Relaxed structures: Im-3m Ta(110) on Fd-3m Ag2MoO4(110)

8 cells of Ta(110) on 1 of Ag2MoO4(110), with [001] along [1-10]; the film is strained by −0.8% and −0.8% in the plane and +1.0% along its normal. The learned potential PET-MAD placed the film on the substrate, for up to three pairs of terminations. DFT then relaxed up to 6 Å on each side of the interface, with the rest of the substrate held and the rest of the film rigid, and the same atoms of each slab alone.

The interface (Ag24Mo12O48Ta40), relaxed in r2SCAN+rVV10:
124
Lattice="6.5335 0 0 0 9.2398 0 0 0 43.2" pbc="T T F"
O 3.537 0.597 6.697
O 6.444 1.494 6.733
Ag 0.499 8.697 7.025
O 2.169 7.411 7.409
O 5.073 7.754 7.921
Mo 3.467 8.62 7.877
Ag 1.746 5.443 8.134
Mo 6.421 2.376 8.235
Ag 4.962 5.599 8.213
O 4.995 3.45 8.267
O 1.385 3.336 8.37
O 3.138 0.175 9.422
O 6.346 1.226 9.614
Ag 3.24 3.157 9.826
Ag 0.044 8.08 9.885
O 3.298 6.015 10.017
O 0.1 5.686 10.051
Ag 1.703 1.15 11.304
Ag 4.725 1.185 11.377
O 5.084 3.622 11.381
O 1.455 3.544 11.457
Mo 0.025 4.615 11.456
Mo 3.267 6.988 11.481
O 1.788 7.989 11.521
O 4.724 8.011 11.53
O 0 5.648 12.893
O 3.267 5.902 12.893
Ag 3.267 3.465 13.073
Ag 0 8.085 13.073
O 3.267 1.028 13.252
O 0 1.282 13.252
Mo 3.267 0 14.706
Mo 0 2.31 14.706
O 1.454 3.338 14.706
O 5.079 3.338 14.706
Ag 1.633 5.775 14.706
Ag 4.9 5.775 14.706
O 1.813 8.212 14.706
O 4.721 8.212 14.706
O 3.267 1.028 16.16
O 0 1.282 16.16
Ag 3.267 3.465 16.34
Ag 0 8.085 16.34
O 0 5.648 16.519
O 3.267 5.902 16.519
Ag 1.633 1.155 17.973
Ag 4.9 1.155 17.973
O 1.454 3.592 17.973
O 5.079 3.592 17.973
Mo 0 4.62 17.973
Mo 3.267 6.93 17.973
O 1.813 7.958 17.973
O 4.721 7.958 17.973
O 0 5.648 19.427
O 3.267 5.902 19.427
Ag 3.267 3.465 19.606
Ag 0 8.085 19.606
O 3.267 1.028 19.786
O 0 1.282 19.786
O 1.481 3.293 21.115
O 5.045 3.279 21.092
Mo 6.531 2.295 21.237
Ag 1.613 5.736 21.238
Ag 4.953 5.836 21.25
O 1.839 8.3 21.206
O 4.722 8.36 21.216
Mo 3.266 0.12 21.306
O 0.041 1.132 22.597
O 3.295 1.335 22.636
Ag 0.11 7.69 22.602
Ag 3.252 3.709 22.735
O 6.479 3.742 23.17
O 3.294 8.068 23.703
Mo 6.364 5.272 23.941
O 4.512 5.547 23.887
O 1.698 5.687 23.947
Ag 5.303 0.026 24.451
Ag 0.395 2.058 24.809
Mo 3.119 6.688 24.755
Ag 3.136 1.625 24.878
O 6.467 5.133 25.943
O 1.535 7.488 25.921
O 4.799 7.287 25.951
O 3.195 5.002 26.061
Ta 6.451 8.164 27.11
Ta 1.54 1.222 27.193
Ta 4.88 1.241 27.174
Ta 3.217 8.159 27.158
Ta 3.181 3.378 27.258
Ta 6.493 3.446 27.256
Ta 4.824 5.721 27.291
Ta 1.583 5.785 27.257
Ta 3.207 1.228 29.516
Ta 6.465 1.228 29.534
Ta 1.558 8.189 29.531
Ta 4.842 8.178 29.531
Ta 1.569 3.526 29.569
Ta 4.837 3.535 29.557
Ta 3.195 5.88 29.582
Ta 6.475 5.879 29.574
Ta 1.569 1.262 31.873
Ta 4.836 1.262 31.873
Ta 3.202 3.572 31.873
Ta 6.469 3.572 31.873
Ta 1.569 5.882 31.873
Ta 4.836 5.882 31.873
Ta 3.202 8.192 31.873
Ta 6.469 8.192 31.873
Ta 3.201 1.264 34.253
Ta 6.468 1.264 34.253
Ta 1.568 3.574 34.253
Ta 4.835 3.574 34.253
Ta 3.201 5.884 34.253
Ta 6.468 5.884 34.253
Ta 1.568 8.194 34.253
Ta 4.835 8.194 34.253
Ta 1.564 1.262 36.482
Ta 4.831 1.262 36.482
Ta 3.198 3.572 36.482
Ta 6.464 3.572 36.482
Ta 1.564 5.882 36.482
Ta 4.831 5.882 36.482
Ta 3.198 8.192 36.482
Ta 6.464 8.192 36.482

The strained slab of Im-3m Ta(110) alone (Ta40), relaxed in r2SCAN+rVV10:
40
Lattice="6.5335 0 0 0 9.2398 0 0 0 22.4" pbc="T T F"
Ta 1.724 1.389 6.613
Ta 4.99 1.388 6.613
Ta 0.09 3.698 6.613
Ta 3.358 3.698 6.613
Ta 1.724 6.008 6.613
Ta 4.991 6.008 6.613
Ta 0.091 8.318 6.612
Ta 3.357 8.318 6.613
Ta 0.09 1.388 8.864
Ta 3.357 1.388 8.865
Ta 1.723 3.698 8.865
Ta 4.99 3.698 8.865
Ta 0.09 6.008 8.865
Ta 3.357 6.008 8.865
Ta 1.723 8.318 8.865
Ta 4.99 8.318 8.864
Ta 1.724 1.388 11.201
Ta 4.99 1.388 11.201
Ta 0.09 3.698 11.201
Ta 3.357 3.698 11.201
Ta 1.724 6.008 11.201
Ta 4.99 6.008 11.201
Ta 0.09 8.318 11.201
Ta 3.357 8.318 11.201
Ta 0.089 1.39 13.581
Ta 3.356 1.39 13.581
Ta 1.722 3.7 13.581
Ta 4.989 3.7 13.581
Ta 0.089 6.01 13.581
Ta 3.356 6.01 13.581
Ta 1.722 8.319 13.581
Ta 4.989 8.319 13.581
Ta 1.719 1.388 15.81
Ta 4.986 1.388 15.81
Ta 0.085 3.698 15.81
Ta 3.352 3.698 15.81
Ta 1.719 6.008 15.81
Ta 4.986 6.008 15.81
Ta 0.085 8.318 15.81
Ta 3.352 8.318 15.81
